Relaxed crystal structures

Ta4N5 (I4/m), relaxed in PBEsol:
{"group": "I4/m", "cell": {"a": 6.822, "c": 4.257}, "sites": [["Ta", "8h", 0.1049, 0.2846, 0], ["N", "2a", 0, 0, 0], ["N", "8h", 0.194, 0.5917, 0]]}
